Relaxed structures from a DFT study of CH3 adsorbed on Mo(110) precovered with 2.7 CH2CHCH2 per nm²

They can include metastable forms and reference structures, such as a clean host or a free molecule. Learned potentials proposed many of the starting structures, and made any amorphous part.

A slab (C10H18Mo64), relaxed in rev-vdW-DF2 with the first 32 atoms held:
92
Lattice="10.9074 0 0 -3.6358 10.2836 0 0 0 22.5" pbc="T T F"
Mo 0 0 6
Mo 2.727 0 6
Mo 5.454 0 6
Mo 8.181 0 6
Mo -0.909 2.571 6
Mo 1.818 2.571 6
Mo 4.545 2.571 6
Mo 7.272 2.571 6
Mo -1.818 5.142 6
Mo 0.909 5.142 6
Mo 3.636 5.142 6
Mo 6.363 5.142 6
Mo -2.727 7.713 6
Mo 0 7.713 6
Mo 2.727 7.713 6
Mo 5.454 7.713 6
Mo 0.909 1.285 8.226
Mo 3.636 1.285 8.226
Mo 6.363 1.285 8.226
Mo 9.089 1.285 8.226
Mo 0 3.856 8.226
Mo 2.727 3.856 8.226
Mo 5.454 3.856 8.226
Mo 8.181 3.856 8.226
Mo -0.909 6.427 8.226
Mo 1.818 6.427 8.226
Mo 4.545 6.427 8.226
Mo 7.272 6.427 8.226
Mo -1.818 8.998 8.226
Mo 0.909 8.998 8.226
Mo 3.636 8.998 8.226
Mo 6.363 8.998 8.226
Mo 1.823 2.553 10.446
Mo 4.554 2.567 10.443
Mo 0.004 0 10.492
Mo 2.735 0.002 10.478
Mo 5.453 0.001 10.486
Mo 7.269 2.554 10.458
Mo 9.99 2.585 10.462
Mo -1.816 5.149 10.482
Mo 0.908 5.134 10.468
Mo 3.638 5.123 10.45
Mo 6.361 5.152 10.464
Mo -2.708 7.708 10.452
Mo -0.014 7.736 10.461
Mo 2.724 7.702 10.458
Mo 5.462 7.722 10.451
Mo 4.532 10.279 10.476
Mo 0.881 1.342 12.598
Mo 3.636 1.308 12.64
Mo 0.049 3.821 12.626
Mo 2.74 3.897 12.63
Mo 5.543 3.863 12.615
Mo 8.243 3.881 12.625
Mo -0.942 6.391 12.629
Mo 1.798 6.443 12.58
Mo 7.213 6.457 12.622
Mo 6.396 8.943 12.594
Mo 3.638 9.012 12.637
Mo 6.323 1.379 12.662
Mo 4.519 6.421 12.699
Mo 0.957 8.932 12.653
Mo 9.06 1.23 12.754
Mo -1.789 9.023 12.765
C 2.161 0.539 14.374
C -1.153 4.679 14.386
C 3.078 5.558 14.376
C 5.126 9.754 14.375
C 5.565 5.426 14.485
H 3.167 1.053 14.631
C 7.689 1.67 14.623
H 2.969 4.441 14.641
C -0.423 8.602 14.619
H 4.115 9.248 14.626
H 5.515 4.304 14.689
H 0.59 9.117 14.731
H 6.692 1.135 14.752
H 1.349 1.2 14.78
H 8.774 4.295 14.774
H -1.078 5.703 14.823
H 2.194 6.095 14.807
C 4.343 6.147 14.835
H 5.934 9.09 14.785
C 8.833 0.832 14.903
H -0.364 4.071 14.899
H 6.492 5.826 14.947
C -1.547 9.463 14.906
H 7.648 2.632 15.145
H -0.395 7.646 15.152
H 9.594 1.116 15.634
H 4.346 6.961 15.564
H -2.315 9.185 15.633

A slab (C10H18Mo64), relaxed in rev-vdW-DF2 with the first 32 atoms held:
92
Lattice="10.9074 0 0 -3.6358 10.2836 0 0 0 22.5" pbc="T T F"
Mo 0 0 6
Mo 2.727 0 6
Mo 5.454 0 6
Mo 8.181 0 6
Mo -0.909 2.571 6
Mo 1.818 2.571 6
Mo 4.545 2.571 6
Mo 7.272 2.571 6
Mo -1.818 5.142 6
Mo 0.909 5.142 6
Mo 3.636 5.142 6
Mo 6.363 5.142 6
Mo -2.727 7.713 6
Mo 0 7.713 6
Mo 2.727 7.713 6
Mo 5.454 7.713 6
Mo 0.909 1.285 8.226
Mo 3.636 1.285 8.226
Mo 6.363 1.285 8.226
Mo 9.089 1.285 8.226
Mo 0 3.856 8.226
Mo 2.727 3.856 8.226
Mo 5.454 3.856 8.226
Mo 8.181 3.856 8.226
Mo -0.909 6.427 8.226
Mo 1.818 6.427 8.226
Mo 4.545 6.427 8.226
Mo 7.272 6.427 8.226
Mo -1.818 8.998 8.226
Mo 0.909 8.998 8.226
Mo 3.636 8.998 8.226
Mo 6.363 8.998 8.226
Mo -0.906 2.564 10.437
Mo 4.543 2.566 10.428
Mo 9.093 5.126 10.444
Mo 0.002 0.004 10.48
Mo 8.189 0.002 10.476
Mo 1.824 2.564 10.468
Mo 7.267 2.561 10.458
Mo 3.648 5.149 10.487
Mo 6.354 5.14 10.476
Mo 0.908 5.155 10.454
Mo 0.014 7.723 10.46
Mo 2.751 7.7 10.467
Mo 5.433 7.736 10.474
Mo 8.179 7.706 10.456
Mo -0.924 10.271 10.469
Mo 1.827 10.277 10.488
Mo 9.093 1.3 12.641
Mo 0.858 1.371 12.644
Mo 6.342 1.352 12.599
Mo 2.722 3.795 12.57
Mo 0.04 3.865 12.61
Mo 5.488 3.854 12.641
Mo 8.226 3.903 12.633
Mo 1.812 6.384 12.625
Mo 7.279 6.461 12.562
Mo 0.941 8.945 12.601
Mo 3.661 1.239 12.72
Mo 4.522 6.339 12.73
Mo -0.919 6.43 12.693
Mo 6.411 8.93 12.652
Mo -1.804 9.034 12.65
Mo 3.657 9.018 12.748
C 7.621 0.515 14.37
C 8.55 5.588 14.379
C -0.344 9.861 14.387
C 2.378 1.888 14.511
C 0.128 5.426 14.471
H 8.633 1.008 14.636
H 8.426 4.473 14.647
C 5.008 5.093 14.629
C 4.987 8.543 14.589
H -1.371 9.403 14.648
H 1.328 1.485 14.706
H 5.293 3.997 14.741
H 0.061 4.304 14.676
H 6.018 9.021 14.719
H 6.818 1.184 14.782
H 7.69 6.146 14.817
C -1.083 6.161 14.831
H 0.442 9.182 14.81
C 3.442 0.956 14.863
H 1.066 5.809 14.928
C 3.884 9.433 14.886
H 2.451 2.89 14.976
H 4.975 7.583 15.115
H 4.038 5.15 15.155
H 5.764 5.61 15.241
H 4.22 1.217 15.584
H -1.064 6.978 15.558
H 3.111 9.163 15.61

A slab (C10H18Mo64), relaxed in rev-vdW-DF2 with the first 32 atoms held:
92
Lattice="10.9074 0 0 -3.6358 10.2836 0 0 0 22.5" pbc="T T F"
Mo 0 0 6
Mo 2.727 0 6
Mo 5.454 0 6
Mo 8.181 0 6
Mo -0.909 2.571 6
Mo 1.818 2.571 6
Mo 4.545 2.571 6
Mo 7.272 2.571 6
Mo -1.818 5.142 6
Mo 0.909 5.142 6
Mo 3.636 5.142 6
Mo 6.363 5.142 6
Mo -2.727 7.713 6
Mo 0 7.713 6
Mo 2.727 7.713 6
Mo 5.454 7.713 6
Mo 0.909 1.285 8.226
Mo 3.636 1.285 8.226
Mo 6.363 1.285 8.226
Mo 9.089 1.285 8.226
Mo 0 3.856 8.226
Mo 2.727 3.856 8.226
Mo 5.454 3.856 8.226
Mo 8.181 3.856 8.226
Mo -0.909 6.427 8.226
Mo 1.818 6.427 8.226
Mo 4.545 6.427 8.226
Mo 7.272 6.427 8.226
Mo -1.818 8.998 8.226
Mo 0.909 8.998 8.226
Mo 3.636 8.998 8.226
Mo 6.363 8.998 8.226
Mo 7.285 2.586 10.45
Mo 9.991 2.563 10.439
Mo 2.733 7.72 10.442
Mo 8.172 0.01 10.477
Mo 1.829 2.563 10.487
Mo 4.579 2.569 10.459
Mo 0.91 5.144 10.463
Mo 6.359 5.132 10.464
Mo 3.634 5.151 10.465
Mo 9.074 5.16 10.501
Mo -2.711 7.724 10.456
Mo 0.003 7.705 10.479
Mo 5.48 7.7 10.484
Mo -3.629 10.28 10.461
Mo -0.914 10.265 10.467
Mo 1.784 10.282 10.47
Mo 9.122 1.236 12.616
Mo 0.844 1.313 12.603
Mo 2.738 3.803 12.625
Mo 8.195 3.806 12.609
Mo 0.023 3.868 12.633
Mo 5.484 3.892 12.602
Mo -0.898 6.433 12.648
Mo 1.8 6.374 12.64
Mo 4.46 6.434 12.616
Mo -1.73 9.004 12.618
Mo 0.954 9.01 12.612
Mo 3.679 8.966 12.615
Mo 6.321 8.97 12.644
Mo 6.358 1.295 12.733
Mo 7.314 6.428 12.742
Mo 3.63 1.325 12.763
C 2.066 0.57 14.4
C 0.28 5.579 14.392
C 5.722 5.698 14.395
C 7.855 1.798 14.48
C 2.755 10.028 14.489
C 3.363 2.703 14.64
C 7.049 7.82 14.612
H 1.094 1.135 14.656
H 8.781 1.151 14.686
H 0.226 4.504 14.741
H 4.756 6.273 14.659
H 3.662 9.365 14.7
H 2.397 3.272 14.781
H 5.637 4.676 14.832
H 1.288 5.943 14.754
H 6.09 8.405 14.762
H -1.642 9.826 14.825
C 6.599 1.147 14.875
C 3.26 1.27 14.897
C 6.926 6.39 14.882
H 8 2.79 14.955
H -0.466 6.12 15.018
H 1.861 9.573 14.956
H 7.883 8.287 15.147
H 4.191 3.181 15.175
H 3.908 0.788 15.633
H 5.946 1.621 15.612
H 7.578 5.907 15.614

A slab (C10H18Mo64), relaxed in rev-vdW-DF2 with the first 32 atoms held:
92
Lattice="10.9074 0 0 -3.6358 10.2836 0 0 0 22.5" pbc="T T F"
Mo 0 0 6
Mo 2.727 0 6
Mo 5.454 0 6
Mo 8.181 0 6
Mo -0.909 2.571 6
Mo 1.818 2.571 6
Mo 4.545 2.571 6
Mo 7.272 2.571 6
Mo -1.818 5.142 6
Mo 0.909 5.142 6
Mo 3.636 5.142 6
Mo 6.363 5.142 6
Mo -2.727 7.713 6
Mo 0 7.713 6
Mo 2.727 7.713 6
Mo 5.454 7.713 6
Mo 0.909 1.285 8.226
Mo 3.636 1.285 8.226
Mo 6.363 1.285 8.226
Mo 9.089 1.285 8.226
Mo 0 3.856 8.226
Mo 2.727 3.856 8.226
Mo 5.454 3.856 8.226
Mo 8.181 3.856 8.226
Mo -0.909 6.427 8.226
Mo 1.818 6.427 8.226
Mo 4.545 6.427 8.226
Mo 7.272 6.427 8.226
Mo -1.818 8.998 8.226
Mo 0.909 8.998 8.226
Mo 3.636 8.998 8.226
Mo 6.363 8.998 8.226
Mo -0.902 2.58 10.432
Mo 4.558 2.582 10.437
Mo -2.711 7.724 10.447
Mo 2.747 7.705 10.44
Mo 5.44 0.004 10.482
Mo 10.889 0.011 10.486
Mo 1.84 2.56 10.475
Mo 7.299 2.558 10.477
Mo 0.919 5.137 10.468
Mo 6.364 5.129 10.466
Mo 3.64 5.151 10.472
Mo 9.078 5.16 10.492
Mo 0.018 7.704 10.475
Mo 5.478 7.698 10.498
Mo -0.913 10.263 10.46
Mo 4.546 10.266 10.455
Mo 0.877 1.289 12.595
Mo 6.332 1.288 12.59
Mo 2.751 3.788 12.622
Mo 8.197 3.788 12.633
Mo 0.065 3.857 12.617
Mo 5.529 3.854 12.61
Mo -0.89 6.421 12.641
Mo 1.816 6.383 12.648
Mo 4.476 6.438 12.621
Mo 6.377 8.931 12.629
Mo -1.729 8.988 12.614
Mo 0.961 8.957 12.581
Mo 3.683 8.996 12.636
Mo 3.686 1.278 12.755
Mo 9.135 1.254 12.771
Mo 7.333 6.408 12.757
C 2.095 0.546 14.393
C 7.525 0.54 14.402
C 0.292 5.599 14.395
C 5.737 5.706 14.408
H 1.117 1.114 14.637
H 6.561 1.134 14.631
C 3.4 2.678 14.624
C 8.836 2.667 14.646
C 7.072 7.824 14.623
H 7.862 3.237 14.748
H 2.429 3.254 14.734
H 0.297 4.531 14.747
H 4.772 6.286 14.662
H 5.645 4.689 14.85
H 1.275 6.015 14.768
H 6.11 8.41 14.751
H -1.614 9.805 14.826
H 3.764 9.802 14.839
C 8.714 1.239 14.912
C 3.279 1.253 14.9
C 6.939 6.397 14.898
H -0.485 6.115 15.007
H 9.647 3.149 15.2
H 4.218 3.159 15.173
H 7.9 8.292 15.167
H 3.937 0.77 15.626
H 9.368 0.752 15.639
H 7.591 5.911 15.628

A slab (C10H18Mo64), relaxed in rev-vdW-DF2 with the first 32 atoms held:
92
Lattice="10.9074 0 0 -3.6358 10.2836 0 0 0 22.5" pbc="T T F"
Mo 0 0 6
Mo 2.727 0 6
Mo 5.454 0 6
Mo 8.181 0 6
Mo -0.909 2.571 6
Mo 1.818 2.571 6
Mo 4.545 2.571 6
Mo 7.272 2.571 6
Mo -1.818 5.142 6
Mo 0.909 5.142 6
Mo 3.636 5.142 6
Mo 6.363 5.142 6
Mo -2.727 7.713 6
Mo 0 7.713 6
Mo 2.727 7.713 6
Mo 5.454 7.713 6
Mo 0.909 1.285 8.226
Mo 3.636 1.285 8.226
Mo 6.363 1.285 8.226
Mo 9.089 1.285 8.226
Mo 0 3.856 8.226
Mo 2.727 3.856 8.226
Mo 5.454 3.856 8.226
Mo 8.181 3.856 8.226
Mo -0.909 6.427 8.226
Mo 1.818 6.427 8.226
Mo 4.545 6.427 8.226
Mo 7.272 6.427 8.226
Mo -1.818 8.998 8.226
Mo 0.909 8.998 8.226
Mo 3.636 8.998 8.226
Mo 6.363 8.998 8.226
Mo 2.731 0.01 10.447
Mo 5.474 0.009 10.433
Mo 10.88 0.003 10.455
Mo 1.804 2.573 10.471
Mo 4.525 2.579 10.452
Mo 7.287 2.562 10.486
Mo 9.995 2.564 10.456
Mo 0.926 5.146 10.486
Mo 3.642 5.143 10.463
Mo 6.371 5.13 10.48
Mo 9.081 5.14 10.475
Mo -2.723 7.713 10.456
Mo 0.003 7.712 10.459
Mo 2.717 7.707 10.455
Mo 5.459 7.694 10.488
Mo 4.556 10.271 10.473
Mo 3.701 1.239 12.585
Mo 0.943 1.284 12.613
Mo 6.322 1.319 12.587
Mo -0.021 3.884 12.631
Mo 5.471 3.887 12.632
Mo 1.857 6.455 12.632
Mo 4.491 6.454 12.605
Mo -1.849 9.01 12.565
Mo 0.851 9.002 12.6
Mo 3.653 9.019 12.614
Mo 2.686 3.829 12.747
Mo 8.292 3.865 12.662
Mo -0.894 6.508 12.651
Mo 6.452 8.997 12.659
Mo 9.084 1.261 12.764
Mo 7.266 6.417 12.768
C 7.485 0.378 14.365
C 2.47 2.043 14.361
C 5.713 5.522 14.378
C 0.717 7.438 14.384
C 9.911 0.08 14.639
H 1.495 1.503 14.616
C 1.295 4.189 14.628
H 5.583 4.4 14.626
C 8.162 5.299 14.617
H 3.696 9.539 14.606
H 0.327 3.597 14.721
H 8.028 4.172 14.737
H 0.709 8.532 14.683
H 6.086 9.241 14.725
H 6.594 0.925 14.774
H 3.309 1.416 14.767
H 4.814 6.06 14.786
H -0.223 7.031 14.834
C 8.744 0.877 14.915
C 2.48 3.408 14.887
C 6.966 6.058 14.91
H 1.563 7.016 14.971
H -1.836 5.604 15.149
H -0.086 0.341 15.186
H 1.214 5.126 15.18
H 8.755 1.687 15.648
H 3.238 3.73 15.605
H 6.964 6.874 15.636
